Relaxed structures: Imma Zn2SnO4(001) [spinel (100)] on Pm-3m SrTiO3(100)

2 cells of Zn2SnO4(001) on 5 of SrTiO3(100), with [1-10] along [012]; the film is strained by +3.1% and −1.1% in the plane and −1.1% along its normal. The learned potential PET-MAD placed the film on the substrate, for up to three pairs of terminations. DFT then relaxed up to 6 Å on each side of the interface, with the rest of the substrate held and the rest of the film rigid, and the same atoms of each slab alone.

The interface (171 O, 24 Sn, 25 Sr, 25 Ti and 48 Zn atoms), relaxed in r2SCAN+rVV10:
293
Lattice="3.902 7.804 0 -7.804 3.902 0 0 0 57.6" pbc="T T F"
O -1.954 1.948 7.021
O -5.856 5.85 7.021
O -1.954 5.85 7.021
O 1.948 5.85 7.021
O -1.954 9.752 7.021
Sr -7.8 3.904 7.23
Sr -3.898 3.904 7.23
Sr 0.004 3.904 7.23
Sr -3.898 7.806 7.23
Sr 0.004 7.806 7.23
Ti -1.95 1.952 8.921
Ti -5.852 5.854 8.921
Ti -1.95 5.854 8.921
Ti 1.952 5.854 8.921
Ti -1.95 9.756 8.921
O -0.001 1.949 8.967
O -5.854 3.9 8.966
O -1.952 3.9 8.966
O 1.95 3.9 8.966
O -3.903 5.851 8.967
O -0.001 5.851 8.967
O -1.952 7.802 8.966
O 1.95 7.802 8.966
O -3.903 9.753 8.967
O -0.001 9.753 8.967
O -1.952 1.949 10.933
O -5.854 5.851 10.933
O -1.952 5.851 10.933
O 1.95 5.851 10.933
O -1.952 9.753 10.933
Sr -7.802 3.903 10.975
Sr -3.9 3.903 10.975
Sr 0.002 3.903 10.975
Sr -3.9 7.805 10.975
Sr 0.002 7.805 10.975
O -3.902 1.951 12.868
Ti -1.951 1.951 12.868
O 0 1.951 12.868
O -5.853 3.902 12.868
O -1.951 3.902 12.868
O 1.951 3.902 12.868
Ti -5.853 5.853 12.868
O -3.902 5.853 12.868
Ti -1.951 5.853 12.868
O 0 5.853 12.868
Ti 1.951 5.853 12.868
O -1.951 7.804 12.868
O 1.951 7.804 12.868
O -3.902 9.755 12.868
Ti -1.951 9.755 12.868
Sr 0 0 14.819
O -1.951 1.951 14.819
Sr -3.902 3.902 14.819
Sr 0 3.902 14.819
O -5.853 5.853 14.819
O -1.951 5.853 14.819
O 1.951 5.853 14.819
Sr -3.902 7.804 14.819
Sr 0 7.804 14.819
O -1.951 9.755 14.819
O -3.902 1.951 16.77
Ti -1.951 1.951 16.77
O 0 1.951 16.77
O -5.853 3.902 16.77
O -1.951 3.902 16.77
O 1.951 3.902 16.77
Ti -5.853 5.853 16.77
O -3.902 5.853 16.77
Ti -1.951 5.853 16.77
O 0 5.853 16.77
Ti 1.951 5.853 16.77
O -1.951 7.804 16.77
O 1.951 7.804 16.77
O -3.902 9.755 16.77
Ti -1.951 9.755 16.77
Sr 0 0 18.721
O -1.951 1.951 18.721
Sr -3.902 3.902 18.721
Sr 0 3.902 18.721
O -5.853 5.853 18.721
O -1.951 5.853 18.721
O 1.951 5.853 18.721
Sr -3.902 7.804 18.721
Sr 0 7.804 18.721
O -1.951 9.755 18.721
Ti -1.972 1.93 20.623
O -5.846 3.914 20.601
Ti -5.862 5.819 20.625
Ti -1.927 5.835 20.624
O -0.014 5.844 20.582
O 1.964 7.82 20.65
O -3.873 1.958 20.677
O 0.015 1.967 20.662
O -1.947 3.906 20.683
O -3.894 5.85 20.716
Ti 1.936 5.84 20.714
O -5.843 7.789 20.718
O -1.948 7.804 20.689
Ti -1.966 9.746 20.729
O -3.915 9.756 20.711
O -1.879 1.934 22.626
Sr 0.036 3.863 22.628
O -1.812 5.871 22.628
O 1.78 5.915 22.602
Sr -3.87 7.766 22.615
O -1.907 9.866 22.592
Sr -3.968 3.863 22.666
O -5.881 5.718 22.657
Sr -0.002 7.809 22.715
Sr 3.852 7.758 22.651
O -3.924 9.745 24.235
Ti -2.081 2.004 24.43
O -1.967 3.932 24.403
Ti -1.853 5.772 24.439
O -5.781 7.787 24.394
O -1.97 7.839 24.439
Ti -5.883 5.769 24.484
O 0.016 9.724 24.484
Ti 2.015 5.666 24.625
O -3.827 5.925 24.569
O 2.094 7.91 24.578
O 0.091 2.138 24.741
O -5.858 3.936 24.726
O 0.014 5.885 24.748
Ti -2.129 9.638 24.684
Zn -3.672 6.714 26.35
O 2.243 5.708 26.503
Zn 2.498 7.735 26.46
O -2.543 9.682 26.579
Zn 0.443 2.76 26.739
Zn -5.749 3.906 26.895
Zn -0.024 5.864 26.917
O -5.373 6.088 26.963
O -3.992 3.157 27.13
O -0.755 4.099 27.148
O -1.948 6.783 27.064
O 0.102 0.811 27.191
O 0.695 7.808 27.212
Zn -0.706 9.161 27.151
Zn -4.172 9.404 27.875
Zn -2.39 3.598 27.986
O -3.924 7.779 28.978
O -3.108 5.148 29.147
Sn -5.013 5.971 29.108
Sn -1.997 6.89 29.109
O 2.862 6.954 29.148
Sn -0.032 0.996 29.223
O -1.936 1.831 29.163
O 0.911 2.839 29.208
O -5.926 4.095 29.159
O -0.096 6.037 29.192
Sn 0.921 7.826 29.234
O -1.005 8.722 29.179
Zn 0.413 4.437 30.301
Zn -1.502 10.328 30.317
O -0.177 0.965 31.241
O -4.846 6.002 31.155
O -2.135 6.883 31.153
O 1.043 7.901 31.238
Zn -2.002 2.031 31.283
Zn -3.017 4.969 31.271
Zn 2.875 6.863 31.302
Zn -3.956 7.866 31.287
O -3.846 3.04 31.386
O -1.165 3.941 31.383
O 2.002 4.97 31.38
O -3.087 9.771 31.378
Zn -6.405 5.433 32.245
Zn -0.552 7.384 32.245
O -2.051 2.13 33.418
Sn -3.966 2.993 33.416
O 0.875 3.106 33.417
O -5.88 3.853 33.413
Sn -1.04 3.968 33.417
O -2.953 4.83 33.417
Sn 1.887 4.944 33.416
O -0.027 5.804 33.413
O 2.9 6.781 33.417
O -4.003 7.983 33.418
O -1.076 8.959 33.417
Sn -2.991 9.821 33.417
Zn -3.477 6.408 34.589
Zn 2.376 8.359 34.589
O -4.075 2.958 35.453
O -0.929 4.002 35.453
O 1.778 4.909 35.453
O -2.88 9.855 35.453
Zn 0.912 2.991 35.557
Zn -5.916 3.967 35.559
Zn -0.063 5.918 35.559
Zn -1.038 8.844 35.557
O 0.046 1.075 35.662
O -5.049 5.882 35.662
O -1.905 6.928 35.662
O 0.804 7.833 35.662
Zn -2.503 3.482 36.527
Zn -4.454 9.335 36.527
Sn -0.064 1.042 37.698
O -1.978 1.902 37.695
O 0.949 2.879 37.699
O -5.954 4.081 37.7
O -3.027 5.057 37.699
Sn -4.942 5.919 37.699
O -0.1 6.032 37.7
Sn -2.015 6.895 37.698
O 2.826 7.008 37.699
O -3.929 7.755 37.695
Sn 0.911 7.87 37.699
O -1.002 8.732 37.699
Zn 0.425 4.457 38.871
Zn -1.526 10.31 38.871
O -0.173 1.006 39.735
O -4.831 5.953 39.735
O -2.124 6.859 39.735
O 1.022 7.904 39.735
Zn -2.014 2.016 39.841
Zn -2.99 4.942 39.839
Zn 2.864 6.893 39.839
Zn -3.965 7.869 39.841
O -3.856 3.026 39.944
O -1.147 3.931 39.944
O 1.997 4.977 39.944
O -3.098 9.784 39.944
Zn -6.405 5.433 40.809
Zn -0.552 7.384 40.809
O -2.051 2.13 41.982
Sn -3.966 2.993 41.98
O 0.875 3.106 41.981
O -5.88 3.853 41.977
Sn -1.04 3.968 41.981
O -2.953 4.83 41.981
Sn 1.887 4.944 41.98
O -0.027 5.804 41.977
O 2.9 6.781 41.981
O -4.003 7.983 41.982
O -1.076 8.959 41.981
Sn -2.991 9.821 41.981
Zn -3.477 6.408 43.153
Zn 2.376 8.359 43.153
O -4.075 2.958 44.017
O -0.929 4.002 44.017
O 1.778 4.909 44.017
O -2.88 9.855 44.017
Zn 0.912 2.991 44.121
Zn -5.916 3.967 44.123
Zn -0.063 5.918 44.123
Zn -1.038 8.844 44.121
O 0.046 1.075 44.226
O -5.049 5.882 44.226
O -1.905 6.928 44.226
O 0.804 7.833 44.226
Zn -2.503 3.482 45.091
Zn -4.454 9.335 45.091
O 0.954 2.868 46.231
O -5.959 4.093 46.233
O -0.106 6.044 46.233
O -0.997 8.721 46.231
Sn -0.064 1.042 46.264
O -1.974 1.893 46.259
O -3.031 5.066 46.261
Sn -4.941 5.919 46.263
Sn -2.015 6.895 46.264
O 2.822 7.017 46.261
O -3.925 7.746 46.259
Sn 0.912 7.87 46.263
Zn 0.424 4.456 47.339
Zn -1.527 10.309 47.339
O -0.155 1.013 48.314
O -4.854 5.948 48.313
O -2.106 6.866 48.314
O 0.999 7.899 48.313
Zn -2.006 1.986 48.412
O -3.857 3.028 48.369
O -1.15 3.933 48.368
Zn -3.002 4.976 48.412
O 1.996 4.979 48.369
Zn 2.851 6.927 48.412
Zn -3.957 7.839 48.412
O -3.101 9.786 48.368
Zn -6.406 5.432 49.469
Zn -0.553 7.383 49.469
Sn -3.974 2.991 50.372
Sn -1.032 3.971 50.372
Sn 1.879 4.942 50.372
Sn -2.983 9.824 50.372
O -2.085 2.225 50.538
O -2.921 4.738 50.54
O 2.932 6.689 50.54
O -4.036 8.078 50.538
O 0.851 3.171 50.588
O -5.858 3.79 50.59
O -0.005 5.741 50.59
O -1.1 9.024 50.588

The strained slab of Imma Zn2SnO4(001) [spinel (100)] alone (96 O, 24 Sn and 48 Zn atoms), relaxed in r2SCAN+rVV10:
168
Lattice="3.902 7.804 0 -7.804 3.902 0 0 0 38.4" pbc="T T F"
O -3.791 3.607 7.231
Zn 2.529 7.435 7.236
Zn -3.261 5.426 7.304
O 2.012 5.609 7.268
O -0.654 3.825 7.373
O -2.621 9.745 7.447
Zn 0.853 2.752 7.477
Zn -1.128 8.647 7.509
O 0.09 0.805 7.663
Zn -5.713 3.679 7.677
Zn 0.097 5.572 7.683
O -5.164 5.978 7.693
O -1.809 6.647 7.666
O 0.705 8.089 7.7
Zn -2.246 3.058 8.186
Zn -4.239 9.13 8.35
Sn -0.022 0.958 9.744
O -1.917 1.867 9.703
O 0.92 2.824 9.74
O -5.905 4.053 9.749
O -3.08 5.103 9.698
O -0.054 6.002 9.738
Sn -1.982 6.829 9.748
O 2.793 7.012 9.704
O -3.888 7.741 9.692
Sn 0.887 7.88 9.743
Sn -4.973 5.944 9.751
O -1.027 8.674 9.757
Zn 0.431 4.41 10.91
Zn -1.517 10.268 10.912
O -0.163 0.968 11.774
Zn -3.005 4.911 11.841
O -4.836 5.969 11.777
O -2.116 6.824 11.777
O 1.021 7.912 11.77
Zn -1.989 2.007 11.865
Zn 2.848 6.864 11.853
Zn -3.942 7.859 11.871
O -3.848 3.009 11.966
O -1.151 3.913 11.967
O 2.001 4.959 11.966
O -3.101 9.764 11.968
Zn -6.404 5.422 12.829
Zn -0.551 7.373 12.829
O -2.05 2.119 14.003
Sn -3.964 2.982 14.001
O 0.877 3.095 14.002
O -5.878 3.842 13.998
Sn -1.038 3.957 14.002
O -2.951 4.819 14.002
Sn 1.889 4.933 14.001
O -0.025 5.793 13.998
O 2.901 6.77 14.002
O -4.001 7.972 14.003
O -1.074 8.948 14.002
Sn -2.989 9.81 14.002
Zn -3.476 6.397 15.174
Zn 2.377 8.348 15.174
O -4.073 2.946 16.038
O -0.928 3.991 16.038
O 1.78 4.897 16.038
O -2.879 9.844 16.038
Zn 0.914 2.98 16.141
Zn -5.914 3.956 16.144
Zn -0.061 5.907 16.144
Zn -1.037 8.833 16.141
O 0.047 1.064 16.247
O -5.048 5.871 16.247
O -1.903 6.917 16.247
O 0.805 7.822 16.247
Zn -2.502 3.471 17.112
Zn -4.453 9.324 17.112
Sn -0.062 1.031 18.283
O -1.976 1.891 18.28
O 0.951 2.868 18.284
O -5.952 4.07 18.285
O -3.025 5.046 18.284
Sn -4.94 5.908 18.284
O -0.099 6.021 18.285
Sn -2.013 6.884 18.283
O 2.828 6.997 18.284
O -3.927 7.744 18.28
Sn 0.913 7.859 18.284
O -1.001 8.721 18.284
Zn 0.426 4.446 19.456
Zn -1.525 10.299 19.456
O -0.171 0.995 20.32
O -4.83 5.942 20.32
O -2.122 6.848 20.32
O 1.023 7.893 20.32
Zn -2.012 2.005 20.426
Zn -2.988 4.931 20.424
Zn 2.865 6.882 20.424
Zn -3.963 7.858 20.426
O -3.854 3.015 20.529
O -1.146 3.92 20.529
O 1.999 4.966 20.529
O -3.097 9.773 20.529
Zn -6.404 5.422 21.394
Zn -0.551 7.373 21.394
O -2.05 2.119 22.567
Sn -3.964 2.982 22.565
O 0.877 3.095 22.566
O -5.878 3.842 22.562
Sn -1.038 3.957 22.566
O -2.951 4.819 22.566
Sn 1.889 4.933 22.565
O -0.025 5.793 22.562
O 2.901 6.77 22.566
O -4.001 7.972 22.567
O -1.074 8.948 22.566
Sn -2.989 9.81 22.566
Zn -3.476 6.397 23.738
Zn 2.377 8.348 23.738
O -4.073 2.946 24.602
O -0.928 3.991 24.602
O 1.78 4.897 24.602
O -2.879 9.844 24.602
Zn 0.914 2.98 24.706
Zn -5.914 3.956 24.708
Zn -0.061 5.907 24.708
Zn -1.037 8.833 24.706
O 0.047 1.064 24.811
O -5.048 5.871 24.811
O -1.903 6.917 24.811
O 0.805 7.822 24.811
Zn -2.502 3.471 25.676
Zn -4.453 9.324 25.676
Sn -0.063 1.031 26.849
O -1.972 1.882 26.844
O 0.955 2.857 26.816
O -5.957 4.082 26.818
O -3.03 5.055 26.846
Sn -4.939 5.908 26.848
O -0.104 6.032 26.818
Sn -2.014 6.884 26.849
O 2.823 7.006 26.846
O -3.923 7.735 26.844
Sn 0.914 7.859 26.848
O -0.996 8.71 26.816
Zn 0.426 4.445 27.924
Zn -1.525 10.298 27.924
O -0.153 1.002 28.899
O -4.852 5.936 28.898
O -2.104 6.855 28.899
O 1.001 7.887 28.898
Zn -2.004 1.975 28.997
O -3.855 3.017 28.954
O -1.148 3.922 28.953
Zn -3 4.965 28.997
O 1.998 4.968 28.954
Zn 2.853 6.916 28.997
Zn -3.955 7.828 28.997
O -3.099 9.775 28.953
Zn -6.405 5.421 30.054
Zn -0.552 7.372 30.054
Sn -3.973 2.98 30.957
Sn -1.031 3.96 30.956
Sn 1.88 4.931 30.957
Sn -2.982 9.813 30.956
O -2.083 2.213 31.123
O -2.92 4.727 31.124
O 2.933 6.678 31.124
O -4.034 8.066 31.123
O 0.853 3.16 31.173
O -5.857 3.779 31.175
O -0.004 5.73 31.175
O -1.098 9.013 31.173

The interface (171 O, 24 Sn, 25 Sr, 25 Ti and 48 Zn atoms), relaxed in r2SCAN+rVV10:
293
Lattice="3.902 7.804 0 -7.804 3.902 0 0 0 57.6" pbc="T T F"
O -5.815 3.937 7.049
O -1.913 3.937 7.049
O -5.815 7.839 7.049
O -1.913 7.839 7.049
O 1.989 7.839 7.049
Ti -2.012 1.904 7.142
O -3.856 1.98 7.055
O 0.046 1.979 7.055
Ti -5.914 5.806 7.142
Ti -2.012 5.806 7.142
Ti 1.89 5.806 7.142
O -3.856 5.881 7.055
O 0.046 5.881 7.055
Ti -2.012 9.708 7.142
O -3.856 9.783 7.055
Sr -3.937 3.886 8.883
Sr -0.035 3.886 8.883
Sr -3.937 7.787 8.883
Sr -0.035 7.787 8.883
Sr 3.867 7.787 8.883
O -1.932 1.957 8.983
O -5.834 5.859 8.983
O -1.932 5.859 8.983
O 1.97 5.859 8.983
O -1.932 9.761 8.983
O -3.88 1.952 10.933
O 0.022 1.952 10.933
O -5.825 3.902 10.934
O -1.923 3.902 10.934
O -3.88 5.854 10.933
O 0.022 5.854 10.933
O -5.825 7.804 10.934
O -1.923 7.804 10.934
O 1.979 7.804 10.934
O -3.88 9.756 10.933
Ti -1.994 1.948 10.951
Ti -5.896 5.85 10.951
Ti -1.994 5.85 10.951
Ti 1.908 5.85 10.951
Ti -1.994 9.752 10.951
Sr 0 0 12.873
O -1.951 1.951 12.873
Sr -3.902 3.902 12.873
Sr 0 3.902 12.873
O -5.853 5.853 12.873
O -1.951 5.853 12.873
O 1.951 5.853 12.873
Sr -3.902 7.804 12.873
Sr 0 7.804 12.873
O -1.951 9.755 12.873
O -3.902 1.951 14.824
Ti -1.951 1.951 14.824
O 0 1.951 14.824
O -5.853 3.902 14.824
O -1.951 3.902 14.824
O 1.951 3.902 14.824
Ti -5.853 5.853 14.824
O -3.902 5.853 14.824
Ti -1.951 5.853 14.824
O 0 5.853 14.824
Ti 1.951 5.853 14.824
O -1.951 7.804 14.824
O 1.951 7.804 14.824
O -3.902 9.755 14.824
Ti -1.951 9.755 14.824
Sr 0 0 16.775
O -1.951 1.951 16.775
Sr -3.902 3.902 16.775
Sr 0 3.902 16.775
O -5.853 5.853 16.775
O -1.951 5.853 16.775
O 1.951 5.853 16.775
Sr -3.902 7.804 16.775
Sr 0 7.804 16.775
O -1.951 9.755 16.775
O -3.902 1.951 18.725
Ti -1.951 1.951 18.725
O 0 1.951 18.725
O -5.853 3.902 18.725
O -1.951 3.902 18.725
O 1.951 3.902 18.725
Ti -5.853 5.853 18.725
O -3.902 5.853 18.725
Ti -1.951 5.853 18.725
O 0 5.853 18.725
Ti 1.951 5.853 18.725
O -1.951 7.804 18.725
O 1.951 7.804 18.725
O -3.902 9.755 18.725
Ti -1.951 9.755 18.725
Sr 0.001 0.013 20.646
Sr -3.906 3.911 20.647
Sr 0.001 3.897 20.646
O -5.85 5.849 20.624
Sr -3.904 7.795 20.647
Sr -0.001 7.806 20.643
O -1.951 1.915 20.667
O -1.951 5.885 20.668
O 1.989 5.892 20.696
O -1.987 9.714 20.698
O -0.009 1.941 22.57
Ti -1.968 1.956 22.635
O -5.852 3.89 22.555
O -1.952 3.899 22.57
O 1.955 3.909 22.55
Ti -5.856 5.859 22.616
O -3.89 5.859 22.576
Ti -1.942 5.86 22.636
O -0.014 5.878 22.574
O 0.017 9.721 22.576
Ti 1.948 5.853 22.656
O -1.97 7.807 22.716
O 1.973 7.794 22.715
Ti -1.953 9.765 22.66
O -3.9 9.752 22.788
Sr -0.038 3.809 24.439
Sr 0.001 7.802 24.429
Sr -7.681 4.033 24.466
Sr -3.874 4.006 24.45
O -5.854 5.853 24.451
Sr -4.036 7.684 24.471
O -1.92 2.044 24.591
O -1.97 5.749 24.59
O 1.741 5.705 24.599
O -1.735 9.894 24.601
Zn 1.166 5.807 26.442
Zn -1.157 9.786 26.443
Zn -1.754 1.981 26.609
Zn -2.135 5.807 26.607
O 0.192 1.429 26.771
O -4.082 6.351 26.767
O -1.451 7.781 26.813
O 1.465 7.809 26.814
O -3.446 3.048 26.915
O -0.447 4.737 26.915
O -5.047 9.163 27.309
O -2.75 10.317 27.313
Zn 3.375 7.521 27.41
Zn -3.361 8.063 27.411
Zn -5.848 5.843 27.585
Zn 0.007 7.794 28.178
O -1.535 2.533 28.948
O -2.356 5.249 28.95
Sn -3.413 3.458 28.959
Sn -0.479 4.324 28.959
O 1.414 3.475 29.062
O -5.305 4.304 29.064
O 0.556 6.167 29.172
O -0.544 9.418 29.174
Sn 2.462 5.28 29.286
Sn -2.451 10.304 29.289
O 3.403 7.183 29.378
O -3.393 8.4 29.378
Zn -1.025 1.096 30.325
Zn -2.866 6.684 30.326
O -3.468 3.418 31.048
O -0.423 4.363 31.048
Zn 1.394 3.356 31.242
Zn -5.285 4.423 31.242
O 2.284 5.261 31.28
Zn 0.436 6.269 31.28
Zn -0.423 9.315 31.28
O -2.272 10.322 31.282
O 0.596 1.488 31.365
O -4.487 6.29 31.366
O -1.33 7.319 31.369
O 1.342 8.263 31.369
Zn -1.946 3.892 32.226
Zn -3.897 9.745 32.226
Sn 0.493 1.451 33.397
O -1.421 2.312 33.394
O 1.506 3.288 33.398
O -5.396 4.491 33.399
O -2.47 5.466 33.398
Sn -4.385 6.328 33.398
O 0.457 6.442 33.399
Sn -1.458 7.304 33.397
O 3.383 7.417 33.398
O -3.372 8.165 33.394
Sn 1.468 8.279 33.398
O -0.445 9.141 33.398
Zn -4.871 2.915 34.57
Zn 0.982 4.866 34.57
O 0.384 1.416 35.434
O -4.274 6.362 35.434
O -1.567 7.269 35.434
O 1.579 8.313 35.434
Zn -1.456 2.425 35.54
Zn -2.432 5.352 35.538
Zn 3.421 7.303 35.538
Zn -3.408 8.278 35.54
O -3.299 3.435 35.643
O -0.59 4.34 35.643
O 2.554 5.386 35.643
O -2.541 10.193 35.643
Zn -5.848 5.843 36.508
Zn 0.005 7.794 36.508
O -1.494 2.54 37.681
Sn -3.409 3.402 37.679
O 1.432 3.515 37.68
O -5.323 4.263 37.676
Sn -0.483 4.377 37.68
O -2.396 5.239 37.68
Sn 2.444 5.353 37.679
O 0.53 6.214 37.676
O 3.457 7.19 37.68
O -3.445 8.393 37.681
O -0.519 9.368 37.68
Sn -2.434 10.23 37.68
Zn -0.969 0.964 38.852
Zn -2.92 6.817 38.852
O -3.518 3.367 39.716
O -0.372 4.411 39.716
O 2.335 5.318 39.716
O -2.323 10.264 39.716
Zn 1.47 3.401 39.82
Zn -5.359 4.376 39.822
Zn 0.494 6.327 39.822
Zn -0.481 9.254 39.82
O 0.603 1.484 39.925
O -4.492 6.291 39.925
O -1.348 7.337 39.925
O 1.361 8.242 39.925
Zn -1.946 3.892 40.79
Zn -3.897 9.745 40.79
Sn 0.493 1.451 41.961
O -1.421 2.312 41.958
O 1.506 3.288 41.962
O -5.396 4.491 41.963
O -2.47 5.466 41.962
Sn -4.385 6.328 41.962
O 0.457 6.442 41.963
Sn -1.458 7.304 41.961
O 3.383 7.417 41.962
O -3.372 8.165 41.958
Sn 1.468 8.279 41.962
O -0.445 9.141 41.962
Zn -4.871 2.915 43.134
Zn 0.982 4.866 43.134
O 0.384 1.416 43.998
O -4.274 6.362 43.998
O -1.567 7.269 43.998
O 1.579 8.313 43.998
Zn -1.456 2.425 44.104
Zn -2.432 5.352 44.102
Zn 3.421 7.303 44.102
Zn -3.408 8.278 44.104
O -3.299 3.435 44.207
O -0.59 4.34 44.207
O 2.554 5.386 44.207
O -2.541 10.193 44.207
Zn -5.848 5.843 45.072
Zn 0.005 7.794 45.072
O -1.5 2.551 46.214
Sn -3.409 3.402 46.245
O 1.428 3.524 46.242
O -5.319 4.253 46.24
Sn -0.482 4.377 46.245
O -2.391 5.228 46.212
Sn 2.444 5.353 46.245
O 0.534 6.204 46.24
O 3.462 7.179 46.212
O -3.451 8.404 46.214
O -0.523 9.377 46.242
Sn -2.433 10.23 46.245
Zn -0.97 0.963 47.32
Zn -2.921 6.816 47.32
O -3.5 3.373 48.295
O -0.394 4.406 48.294
O 2.353 5.324 48.295
O -4.495 6.294 48.35
O 1.358 8.245 48.35
O -2.345 10.259 48.294
O 0.602 1.487 48.35
Zn 1.457 3.434 48.393
Zn -5.351 4.346 48.393
Zn 0.502 6.297 48.393
O -1.349 7.34 48.35
Zn -0.494 9.287 48.393
Zn -1.947 3.89 49.45
Zn -3.898 9.743 49.45
Sn 0.485 1.45 50.353
Sn -4.377 6.331 50.353
Sn -1.466 7.303 50.353
Sn 1.476 8.282 50.353
O 1.538 3.196 50.521
O -5.43 4.585 50.519
O 0.423 6.536 50.519
O -0.413 9.049 50.521
O -1.399 2.248 50.571
O -2.494 5.532 50.569
O 3.359 7.483 50.569
O -3.35 8.101 50.571
